Relaxed structures: P41212 Ti5Si4(001) on Fd-3m Si(111)

3 cells of Ti5Si4(001) on 10 of Si(111), with [100] along [1-21]; the film is strained by −0.4% and −4.2% in the plane and +1.2% along its normal. The learned potential PET-MAD placed the film on the substrate, for up to three pairs of terminations. DFT then relaxed up to 6 Å on each side of the interface, with the rest of the substrate held and the rest of the film rigid, and the same atoms of each slab alone.

The interface (10 H, 208 Si and 60 Ti atoms), relaxed in r2SCAN+rVV10:
278
Lattice="0 6.6516 0 -19.2015 0 0 0 0 50.4" pbc="T T F"
H -19.19 0.006 6.594
H -15.35 0.006 6.594
H -11.509 0.006 6.594
H -7.669 0.006 6.594
H -3.829 0.006 6.594
H -17.27 3.332 6.594
H -13.429 3.332 6.594
H -9.589 3.332 6.594
H -5.749 3.332 6.594
H -1.909 3.332 6.594
Si -19.193 0.004 8.088
Si -15.352 0.004 8.088
Si -11.512 0.004 8.088
Si -7.672 0.004 8.088
Si -3.832 0.004 8.088
Si -17.273 3.33 8.088
Si -13.432 3.33 8.088
Si -9.592 3.33 8.088
Si -5.752 3.33 8.088
Si -1.911 3.33 8.088
Si -17.274 1.111 8.844
Si -13.433 1.111 8.844
Si -9.593 1.111 8.844
Si -5.753 1.111 8.844
Si -1.913 1.111 8.844
Si -19.194 4.437 8.844
Si -15.354 4.437 8.844
Si -11.513 4.437 8.844
Si -7.673 4.437 8.844
Si -3.833 4.437 8.844
Si -17.272 1.112 11.193
Si -13.432 1.112 11.193
Si -9.591 1.112 11.193
Si -5.751 1.112 11.193
Si -1.911 1.112 11.193
Si -19.192 4.438 11.193
Si -15.352 4.438 11.193
Si -11.512 4.438 11.193
Si -7.671 4.438 11.193
Si -3.831 4.438 11.193
Si -19.192 2.22 11.973
Si -15.352 2.22 11.973
Si -11.511 2.22 11.973
Si -7.671 2.22 11.973
Si -3.831 2.22 11.973
Si -17.272 5.546 11.973
Si -13.431 5.546 11.973
Si -9.591 5.546 11.973
Si -5.751 5.546 11.973
Si -1.911 5.546 11.973
Si -15.361 2.217 14.319
Si -11.521 2.217 14.319
Si -7.681 2.217 14.319
Si -3.84 2.217 14.319
Si 0 2.217 14.319
Si -17.281 5.543 14.319
Si -13.441 5.543 14.319
Si -9.601 5.543 14.319
Si -5.76 5.543 14.319
Si -1.92 5.543 14.319
Si -15.361 0 15.103
Si -11.521 0 15.103
Si -7.681 0 15.103
Si -3.84 0 15.103
Si 0 0 15.103
Si -17.281 3.326 15.103
Si -13.441 3.326 15.103
Si -9.601 3.326 15.103
Si -5.76 3.326 15.103
Si -1.92 3.326 15.103
Si -15.361 0 17.455
Si -11.521 0 17.455
Si -7.681 0 17.455
Si -3.84 0 17.455
Si 0 0 17.455
Si -17.281 3.326 17.455
Si -13.441 3.326 17.455
Si -9.601 3.326 17.455
Si -5.76 3.326 17.455
Si -1.92 3.326 17.455
Si -17.281 1.109 18.239
Si -13.441 1.109 18.239
Si -9.601 1.109 18.239
Si -5.76 1.109 18.239
Si -1.92 1.109 18.239
Si -15.361 4.434 18.239
Si -11.521 4.434 18.239
Si -7.681 4.434 18.239
Si -3.84 4.434 18.239
Si 0 4.434 18.239
Si -17.281 1.109 20.591
Si -13.441 1.109 20.591
Si -9.601 1.109 20.591
Si -5.76 1.109 20.591
Si -1.92 1.109 20.591
Si -15.361 4.434 20.591
Si -11.521 4.434 20.591
Si -7.681 4.434 20.591
Si -3.84 4.434 20.591
Si 0 4.434 20.591
Si -15.361 2.217 21.375
Si -11.521 2.217 21.375
Si -7.681 2.217 21.375
Si -3.84 2.217 21.375
Si 0 2.217 21.375
Si -17.281 5.543 21.375
Si -13.441 5.543 21.375
Si -9.601 5.543 21.375
Si -5.76 5.543 21.375
Si -1.92 5.543 21.375
Si -15.361 2.217 23.726
Si -11.521 2.217 23.726
Si -7.681 2.217 23.726
Si -3.84 2.217 23.726
Si 0 2.217 23.726
Si -17.281 5.543 23.726
Si -13.441 5.543 23.726
Si -9.601 5.543 23.726
Si -5.76 5.543 23.726
Si -1.92 5.543 23.726
Si -15.361 0 24.51
Si -11.521 0 24.51
Si -7.681 0 24.51
Si -3.84 0 24.51
Si 0 0 24.51
Si -17.281 3.326 24.51
Si -13.441 3.326 24.51
Si -9.601 3.326 24.51
Si -5.76 3.326 24.51
Si -1.92 3.326 24.51
Si -0.012 0.007 26.846
Si -17.26 3.347 26.846
Si -9.609 3.364 26.836
Si -11.522 0.034 26.85
Si -3.86 0.01 26.89
Si -13.471 3.329 26.862
Si -5.824 3.316 26.885
Si -1.923 3.284 26.877
Si -15.351 6.622 26.858
Si -7.671 6.64 26.871
Si -17.264 1.121 27.543
Si -9.575 1.15 27.56
Si -19.197 4.438 27.581
Si -3.874 4.409 27.578
Si -11.547 4.461 27.562
Si -13.458 1.11 27.657
Si -5.787 1.111 27.732
Si -1.925 1.063 27.718
Si -15.358 4.426 27.734
Si -7.732 4.443 27.724
Si -17.199 1.21 29.857
Si -9.636 1.254 29.884
Si -3.947 4.329 29.878
Si -0.045 4.457 29.903
Si -11.687 4.585 29.865
Si -13.487 1.033 30.024
Si -1.905 0.888 30.1
Si -5.807 0.968 30.11
Si -15.293 4.459 30.122
Si -7.798 4.453 30.116
Si -11.608 2.32 30.519
Si -19.174 2.241 30.589
Si -17.312 5.674 30.616
Si -9.757 5.732 30.643
Si -15.306 2.156 31.038
Si -1.97 5.293 30.967
Si -3.817 1.861 31.057
Si -7.868 2.265 31.073
Si -5.875 5.437 31.081
Si -13.414 5.544 31.146
Ti -17.198 3.562 32.044
Ti -10.226 3.684 32.088
Ti -3.871 4.049 32.258
Ti -12.722 1.416 32.68
Ti -5.979 1.46 32.713
Si -17.012 6.12 32.922
Si -10.587 6.128 32.864
Ti -18.964 1.501 32.97
Si -1.498 3.572 32.962
Si -3.951 6.36 32.979
Si -14.446 3.473 33.142
Si -7.795 3.404 33.261
Ti -9.324 1.526 33.601
Ti -12.576 4.888 33.615
Ti -15.806 1.523 33.651
Ti -6.061 5.039 33.673
Ti -2.928 1.777 33.767
Ti -18.964 4.912 33.914
Si -13.909 0.125 34.436
Si -1.184 0.143 34.426
Si -7.446 0.207 34.429
Si -11.274 2.865 34.357
Si -17.646 2.899 34.544
Si -4.888 2.979 34.484
Ti -9.31 4.8 34.841
Ti -15.783 4.806 34.874
Ti -2.931 4.814 34.972
Ti -11.466 0.373 35.189
Ti -17.882 0.355 35.277
Ti -5.047 0.445 35.262
Ti -13.541 2.501 35.69
Ti -7.14 2.519 35.71
Ti -0.735 2.512 35.772
Si -9.085 0.573 36.04
Si -15.49 0.548 36.066
Si -2.696 0.597 36.115
Si -11.631 4.528 36.09
Si -5.254 4.574 36.178
Si -18.036 4.506 36.253
Ti -10.323 2.549 36.777
Ti -3.927 2.579 36.827
Ti -13.489 5.911 36.801
Ti -7.117 5.948 36.805
Ti -0.72 5.912 36.8
Ti -16.702 2.525 36.863
Si -14.834 3.941 37.405
Si -8.448 3.945 37.408
Si -2.043 3.939 37.443
Si -18.66 1.216 37.585
Si -12.258 1.233 37.551
Si -5.863 1.246 37.576
Ti -16.766 5.92 37.959
Ti -10.365 5.92 37.959
Ti -3.965 5.92 37.959
Ti -14.669 1.434 38.358
Ti -8.268 1.434 38.358
Ti -1.868 1.434 38.358
Ti -18.957 3.595 38.754
Ti -12.557 3.595 38.754
Ti -6.156 3.595 38.754
Si -14.478 5.585 39.119
Si -8.077 5.585 39.119
Si -1.677 5.585 39.119
Si -17.075 1.637 39.292
Si -10.675 1.637 39.292
Si -4.274 1.637 39.292
Ti -15.736 3.562 39.839
Ti -9.335 3.562 39.839
Ti -2.934 3.562 39.839
Ti -18.974 0.226 39.899
Ti -12.573 0.226 39.899
Ti -6.173 0.226 39.899
Si -17.657 4.942 40.505
Si -11.256 4.942 40.505
Si -4.856 4.942 40.505
Si -13.816 2.285 40.641
Si -7.415 2.285 40.641
Si -1.014 2.285 40.641
Ti -15.737 0.241 40.966
Ti -9.337 0.241 40.966
Ti -2.936 0.241 40.966
Ti -13.655 4.76 41.418
Ti -7.254 4.76 41.418
Ti -0.854 4.76 41.418
Ti -17.96 2.594 41.939
Ti -11.559 2.594 41.939
Ti -5.159 2.594 41.939
Si -16.084 4.5 42.191
Si -9.684 4.5 42.191
Si -3.283 4.5 42.191
Si -13.436 0.625 42.258
Si -7.035 0.625 42.258
Si -0.635 0.625 42.258
Ti -17.985 5.864 42.941
Ti -11.584 5.864 42.941
Ti -5.184 5.864 42.941
Ti -14.752 2.618 42.994
Ti -8.352 2.618 42.994
Ti -1.951 2.618 42.994
Si -16.53 1.061 43.513
Si -10.129 1.061 43.513
Si -3.729 1.061 43.513
Ti -14.778 5.873 43.787
Ti -8.377 5.873 43.787
Ti -1.977 5.873 43.787
Si -12.967 4.053 43.882
Si -6.566 4.053 43.882
Si -0.166 4.053 43.882

The strained slab of P41212 Ti5Si4(001) alone (48 Si and 60 Ti atoms), relaxed in r2SCAN+rVV10:
108
Lattice="0 6.6516 0 -19.2015 0 0 0 0 25.6" pbc="T T F"
Ti -16.883 3.8 6.997
Ti -10.482 3.8 6.997
Ti -4.082 3.8 6.997
Si -17.242 6.263 7.44
Si -10.841 6.263 7.44
Si -4.441 6.263 7.44
Ti -18.948 1.616 7.619
Ti -12.547 1.616 7.619
Ti -6.147 1.616 7.619
Si -14.439 3.382 7.707
Si -8.039 3.383 7.707
Si -1.638 3.383 7.707
Ti -15.892 1.494 8.352
Ti -9.492 1.494 8.352
Ti -3.091 1.494 8.352
Ti -19.059 4.855 8.482
Ti -12.658 4.855 8.482
Ti -6.258 4.855 8.482
Si -13.924 0.195 9.128
Si -7.524 0.195 9.129
Si -1.123 0.195 9.128
Si -17.65 2.945 9.232
Si -11.25 2.945 9.232
Si -4.849 2.945 9.232
Ti -15.81 4.886 9.428
Ti -9.41 4.886 9.428
Ti -3.009 4.886 9.428
Ti -17.913 0.405 9.955
Ti -11.513 0.405 9.955
Ti -5.112 0.405 9.955
Ti -13.573 2.547 10.407
Ti -7.173 2.547 10.407
Ti -0.772 2.547 10.407
Si -15.532 0.586 10.761
Si -9.131 0.586 10.761
Si -2.731 0.586 10.761
Si -18.063 4.555 10.899
Si -11.662 4.555 10.899
Si -5.262 4.555 10.899
Ti -13.547 5.944 11.493
Ti -7.147 5.944 11.493
Ti -0.746 5.944 11.493
Ti -16.74 2.57 11.56
Ti -10.339 2.57 11.56
Ti -3.939 2.57 11.56
Si -14.867 3.966 12.123
Si -8.466 3.966 12.123
Si -2.066 3.966 12.123
Si -18.694 1.252 12.272
Si -12.294 1.252 12.272
Si -5.893 1.252 12.272
Ti -16.798 5.941 12.661
Ti -10.398 5.941 12.661
Ti -3.997 5.941 12.661
Ti -14.701 1.456 13.06
Ti -8.301 1.456 13.06
Ti -1.9 1.456 13.06
Ti -18.99 3.616 13.456
Ti -12.589 3.616 13.456
Ti -6.189 3.616 13.456
Si -14.51 5.606 13.82
Si -8.11 5.606 13.82
Si -1.709 5.606 13.82
Si -17.108 1.659 13.994
Si -10.707 1.659 13.994
Si -4.307 1.659 13.994
Ti -15.768 3.583 14.541
Ti -9.367 3.583 14.541
Ti -2.967 3.583 14.541
Ti -19.006 0.248 14.6
Ti -12.606 0.248 14.6
Ti -6.205 0.248 14.6
Si -17.689 4.964 15.206
Si -11.289 4.964 15.206
Si -4.888 4.964 15.206
Si -13.848 2.306 15.342
Si -7.447 2.306 15.342
Si -1.047 2.306 15.342
Ti -15.77 0.262 15.668
Ti -9.369 0.262 15.668
Ti -2.969 0.262 15.668
Ti -13.687 4.782 16.12
Ti -7.287 4.782 16.12
Ti -0.886 4.782 16.12
Ti -17.992 2.615 16.64
Ti -11.592 2.615 16.64
Ti -5.191 2.615 16.64
Si -16.116 4.522 16.892
Si -9.716 4.522 16.892
Si -3.316 4.522 16.892
Si -13.469 0.647 16.959
Si -7.068 0.647 16.959
Si -0.667 0.647 16.959
Ti -18.017 5.886 17.642
Ti -11.617 5.886 17.642
Ti -5.216 5.886 17.642
Ti -14.785 2.64 17.695
Ti -8.384 2.64 17.695
Ti -1.984 2.64 17.695
Si -16.562 1.083 18.214
Si -10.162 1.083 18.214
Si -3.761 1.083 18.214
Ti -14.81 5.895 18.488
Ti -8.41 5.895 18.488
Ti -2.009 5.895 18.488
Si -12.999 4.075 18.583
Si -6.599 4.075 18.583
Si -0.198 4.075 18.583

The interface (10 H, 208 Si and 60 Ti atoms), relaxed in r2SCAN+rVV10:
278
Lattice="0 6.6516 0 -19.2015 0 0 0 0 50.4" pbc="T T F"
H -19.19 0.006 6.625
H -15.35 0.006 6.625
H -11.509 0.006 6.625
H -7.669 0.006 6.625
H -3.829 0.006 6.625
H -17.27 3.332 6.625
H -13.429 3.332 6.625
H -9.589 3.332 6.625
H -5.749 3.332 6.625
H -1.909 3.332 6.625
Si -19.193 0.004 8.118
Si -15.352 0.004 8.118
Si -11.512 0.004 8.118
Si -7.672 0.004 8.118
Si -3.832 0.004 8.118
Si -17.273 3.33 8.118
Si -13.432 3.33 8.118
Si -9.592 3.33 8.118
Si -5.752 3.33 8.118
Si -1.911 3.33 8.118
Si -17.274 1.111 8.875
Si -13.433 1.111 8.875
Si -9.593 1.111 8.875
Si -5.753 1.111 8.875
Si -1.913 1.111 8.875
Si -19.194 4.437 8.875
Si -15.354 4.437 8.875
Si -11.513 4.437 8.875
Si -7.673 4.437 8.875
Si -3.833 4.437 8.875
Si -17.272 1.112 11.224
Si -13.432 1.112 11.224
Si -9.591 1.112 11.224
Si -5.751 1.112 11.224
Si -1.911 1.112 11.224
Si -19.192 4.438 11.224
Si -15.352 4.438 11.224
Si -11.512 4.438 11.224
Si -7.671 4.438 11.224
Si -3.831 4.438 11.224
Si -19.192 2.22 12.003
Si -15.352 2.22 12.003
Si -11.511 2.22 12.003
Si -7.671 2.22 12.003
Si -3.831 2.22 12.003
Si -17.272 5.546 12.003
Si -13.431 5.546 12.003
Si -9.591 5.546 12.003
Si -5.751 5.546 12.003
Si -1.911 5.546 12.003
Si -15.361 2.217 14.35
Si -11.521 2.217 14.35
Si -7.681 2.217 14.35
Si -3.84 2.217 14.35
Si 0 2.217 14.35
Si -17.281 5.543 14.35
Si -13.441 5.543 14.35
Si -9.601 5.543 14.35
Si -5.76 5.543 14.35
Si -1.92 5.543 14.35
Si -15.361 0 15.134
Si -11.521 0 15.134
Si -7.681 0 15.134
Si -3.84 0 15.134
Si 0 0 15.134
Si -17.281 3.326 15.134
Si -13.441 3.326 15.134
Si -9.601 3.326 15.134
Si -5.76 3.326 15.134
Si -1.92 3.326 15.134
Si -15.361 0 17.485
Si -11.521 0 17.485
Si -7.681 0 17.485
Si -3.84 0 17.485
Si 0 0 17.485
Si -17.281 3.326 17.485
Si -13.441 3.326 17.485
Si -9.601 3.326 17.485
Si -5.76 3.326 17.485
Si -1.92 3.326 17.485
Si -17.281 1.109 18.269
Si -13.441 1.109 18.269
Si -9.601 1.109 18.269
Si -5.76 1.109 18.269
Si -1.92 1.109 18.269
Si -15.361 4.434 18.269
Si -11.521 4.434 18.269
Si -7.681 4.434 18.269
Si -3.84 4.434 18.269
Si 0 4.434 18.269
Si -17.281 1.109 20.621
Si -13.441 1.109 20.621
Si -9.601 1.109 20.621
Si -5.76 1.109 20.621
Si -1.92 1.109 20.621
Si -15.361 4.434 20.621
Si -11.521 4.434 20.621
Si -7.681 4.434 20.621
Si -3.84 4.434 20.621
Si 0 4.434 20.621
Si -15.361 2.217 21.405
Si -11.521 2.217 21.405
Si -7.681 2.217 21.405
Si -3.84 2.217 21.405
Si 0 2.217 21.405
Si -17.281 5.543 21.405
Si -13.441 5.543 21.405
Si -9.601 5.543 21.405
Si -5.76 5.543 21.405
Si -1.92 5.543 21.405
Si -15.361 2.217 23.757
Si -11.521 2.217 23.757
Si -7.681 2.217 23.757
Si -3.84 2.217 23.757
Si 0 2.217 23.757
Si -17.281 5.543 23.757
Si -13.441 5.543 23.757
Si -9.601 5.543 23.757
Si -5.76 5.543 23.757
Si -1.92 5.543 23.757
Si -15.361 0 24.541
Si -11.521 0 24.541
Si -7.681 0 24.541
Si -3.84 0 24.541
Si 0 0 24.541
Si -17.281 3.326 24.541
Si -13.441 3.326 24.541
Si -9.601 3.326 24.541
Si -5.76 3.326 24.541
Si -1.92 3.326 24.541
Si -17.318 3.248 26.824
Si -3.8 0.024 26.913
Si -13.432 3.318 26.854
Si -9.623 3.343 26.948
Si -5.775 3.313 26.852
Si -1.901 3.288 26.852
Si -15.354 6.649 26.901
Si -0.019 6.624 26.908
Si -11.486 0.007 26.971
Si -7.688 0.059 26.967
Si -15.415 4.373 27.464
Si -3.833 4.403 27.502
Si -19.185 4.374 27.62
Si -17.312 1.061 27.682
Si -13.425 1.131 27.665
Si -5.71 1.134 27.717
Si -7.655 4.454 27.655
Si -1.881 1.135 27.76
Si -11.572 4.421 27.779
Si -9.6 1.173 27.907
Si -15.488 4.175 29.738
Si -3.78 4.375 29.796
Si -19.105 4.082 29.927
Si -17.395 1.052 30.028
Si -13.473 1.174 29.999
Si -7.598 4.543 30.004
Si -5.643 1.247 30.082
Si -1.832 1.212 30.169
Si -11.59 4.429 30.192
Si -9.654 5.813 30.215
Si -1.748 5.528 30.297
Si -9.635 1.559 30.415
Si -13.669 5.542 30.408
Si -5.597 5.628 30.558
Si -17.286 5.372 30.685
Si -15.436 2.091 30.875
Si -7.423 2.4 31.116
Si -3.724 2.359 31.073
Si -19.172 2.072 31.466
Si -11.884 2.29 31.456
Si -9.066 4.683 32.156
Si -2.64 4.699 32.213
Si -15.26 5.282 32.175
Ti -0.138 4.647 32.441
Ti -4.386 0.114 32.545
Ti -17.159 0.39 32.549
Ti -10.837 6.638 32.461
Ti -6.615 4.554 32.64
Ti -12.904 4.529 32.658
Ti -8.749 2.426 33.342
Ti -2.313 2.451 33.317
Si -6.836 0.342 33.38
Si -0.439 0.348 33.374
Ti -15.129 2.682 33.378
Si -13.232 0.251 33.462
Si -17.056 4.436 33.677
Si -10.639 4.292 33.819
Si -4.306 4.338 33.794
Ti -12.02 2.303 34.115
Ti -18.372 2.421 34.09
Ti -5.59 2.325 34.171
Ti -8.705 5.731 34.4
Ti -2.318 5.751 34.427
Ti -15.164 5.757 34.539
Si -10.074 0.986 34.897
Si -3.653 1.041 34.923
Si -16.419 1.141 34.922
Si -7.368 3.76 35.043
Si -0.955 3.801 35.026
Si -13.728 3.806 35.088
Ti -18.319 5.819 35.401
Ti -11.898 5.742 35.492
Ti -5.518 5.769 35.463
Ti -14.013 1.26 35.799
Ti -7.625 1.252 35.783
Ti -1.222 1.278 35.766
Ti -16.089 3.445 36.246
Ti -9.695 3.397 36.221
Ti -3.292 3.417 36.215
Si -18.037 1.488 36.581
Si -11.626 1.461 36.597
Si -5.23 1.467 36.602
Si -14.172 5.402 36.836
Si -7.786 5.392 36.774
Si -1.362 5.413 36.763
Ti -16.064 0.17 37.313
Ti -9.654 0.162 37.329
Ti -3.248 0.16 37.322
Ti -12.84 3.422 37.404
Ti -6.449 3.432 37.391
Ti -0.05 3.442 37.383
Si -17.376 4.833 37.972
Si -10.976 4.833 37.972
Si -4.575 4.833 37.972
Si -14.807 2.121 38.126
Si -8.407 2.121 38.126
Si -2.006 2.121 38.126
Ti -12.897 0.16 38.502
Ti -6.497 0.16 38.502
Ti -0.096 0.16 38.502
Ti -17.198 2.322 38.893
Ti -10.798 2.322 38.893
Ti -4.397 2.322 38.893
Ti -15.091 4.494 39.298
Ti -8.691 4.494 39.298
Ti -2.291 4.494 39.298
Si -16.99 6.469 39.656
Si -10.59 6.469 39.656
Si -4.189 6.469 39.656
Si -13.217 2.554 39.811
Si -6.817 2.554 39.811
Si -0.416 2.554 39.811
Ti -18.258 4.466 40.407
Ti -11.858 4.466 40.407
Ti -5.457 4.466 40.407
Ti -15.109 1.124 40.48
Ti -8.709 1.124 40.48
Ti -2.308 1.124 40.48
Si -13.785 5.828 41.077
Si -7.385 5.828 41.077
Si -0.984 5.828 41.077
Si -16.346 3.162 41.207
Si -9.945 3.162 41.207
Si -3.545 3.162 41.207
Ti -18.292 1.136 41.414
Ti -11.891 1.136 41.414
Ti -5.491 1.136 41.414
Ti -16.158 5.627 41.985
Ti -9.758 5.627 41.985
Ti -3.357 5.627 41.985
Ti -14.025 3.462 42.299
Ti -7.625 3.462 42.299
Ti -1.224 3.462 42.299
Si -18.564 5.543 42.821
Si -12.163 5.543 42.821
Si -5.763 5.543 42.821
Si -16.148 1.459 42.907
Si -9.748 1.459 42.907
Si -3.347 1.459 42.907
Ti -14.181 0.139 43.457
Ti -7.78 0.139 43.457
Ti -1.38 0.139 43.457
Ti -17.281 3.597 43.511
Ti -10.881 3.597 43.511
Ti -4.48 3.597 43.511
Si -18.981 1.917 43.829
Si -12.581 1.917 43.829
Si -6.18 1.917 43.829

The strained slab of P41212 Ti5Si4(001) alone (48 Si and 60 Ti atoms), relaxed in r2SCAN+rVV10:
108
Lattice="0 6.6516 0 -19.2015 0 0 0 0 25.6" pbc="T T F"
Si -15.601 4.791 6.851
Si -9.201 4.791 6.851
Si -2.8 4.791 6.851
Ti -17.196 0.053 7.577
Ti -10.795 0.053 7.577
Ti -4.395 0.053 7.577
Ti -13.013 4.629 7.607
Ti -6.612 4.629 7.607
Ti -0.212 4.629 7.607
Si -13.224 0.429 8.235
Si -6.823 0.429 8.235
Si -0.423 0.429 8.235
Ti -15.103 2.567 8.329
Ti -8.703 2.567 8.329
Ti -2.302 2.567 8.329
Si -17.055 4.323 8.622
Si -10.654 4.323 8.622
Si -4.254 4.323 8.622
Ti -18.382 2.369 9.163
Ti -11.981 2.369 9.163
Ti -5.581 2.369 9.163
Ti -15.101 5.754 9.268
Ti -8.701 5.754 9.268
Ti -2.3 5.754 9.268
Si -16.428 1.049 9.843
Si -10.027 1.049 9.843
Si -3.627 1.049 9.843
Si -13.744 3.823 9.969
Si -7.344 3.823 9.969
Si -0.943 3.823 9.969
Ti -18.288 5.779 10.346
Ti -11.888 5.779 10.346
Ti -5.487 5.779 10.346
Ti -14.013 1.288 10.709
Ti -7.612 1.288 10.709
Ti -1.212 1.288 10.709
Ti -16.088 3.434 11.144
Ti -9.687 3.434 11.144
Ti -3.287 3.434 11.144
Si -18.023 1.467 11.533
Si -11.622 1.467 11.533
Si -5.222 1.467 11.533
Si -14.168 5.428 11.677
Si -7.768 5.428 11.677
Si -1.367 5.428 11.677
Ti -16.046 0.168 12.257
Ti -9.645 0.168 12.257
Ti -3.245 0.168 12.257
Ti -12.845 3.446 12.307
Ti -6.444 3.446 12.307
Ti -0.044 3.446 12.307
Si -17.373 4.843 12.896
Si -10.973 4.843 12.896
Si -4.572 4.843 12.896
Si -14.805 2.13 13.05
Si -8.404 2.13 13.05
Si -2.003 2.13 13.05
Ti -12.894 0.17 13.425
Ti -6.494 0.17 13.425
Ti -0.093 0.17 13.425
Ti -17.196 2.331 13.816
Ti -10.795 2.331 13.816
Ti -4.395 2.331 13.816
Ti -15.089 4.504 14.221
Ti -8.688 4.504 14.221
Ti -2.288 4.504 14.221
Si -16.987 6.478 14.579
Si -10.587 6.478 14.579
Si -4.186 6.478 14.579
Si -13.214 2.564 14.734
Si -6.814 2.564 14.734
Si -0.413 2.564 14.734
Ti -18.255 4.476 15.33
Ti -11.855 4.476 15.33
Ti -5.454 4.476 15.33
Ti -15.106 1.134 15.403
Ti -8.706 1.134 15.403
Ti -2.305 1.134 15.403
Si -13.782 5.838 16
Si -7.382 5.838 16
Si -0.981 5.838 16
Si -16.343 3.171 16.131
Si -9.943 3.171 16.131
Si -3.542 3.171 16.131
Ti -18.289 1.146 16.337
Ti -11.888 1.146 16.337
Ti -5.488 1.146 16.337
Ti -16.155 5.636 16.909
Ti -9.755 5.636 16.909
Ti -3.354 5.636 16.909
Ti -14.022 3.471 17.223
Ti -7.622 3.471 17.223
Ti -1.221 3.471 17.223
Si -18.561 5.552 17.744
Si -12.16 5.552 17.744
Si -5.76 5.552 17.744
Si -16.145 1.469 17.83
Si -9.745 1.469 17.83
Si -3.345 1.469 17.83
Ti -14.178 0.148 18.38
Ti -7.778 0.148 18.38
Ti -1.377 0.148 18.38
Ti -17.278 3.606 18.434
Ti -10.878 3.606 18.434
Ti -4.477 3.606 18.434
Si -18.978 1.926 18.752
Si -12.578 1.926 18.752
Si -6.177 1.926 18.752
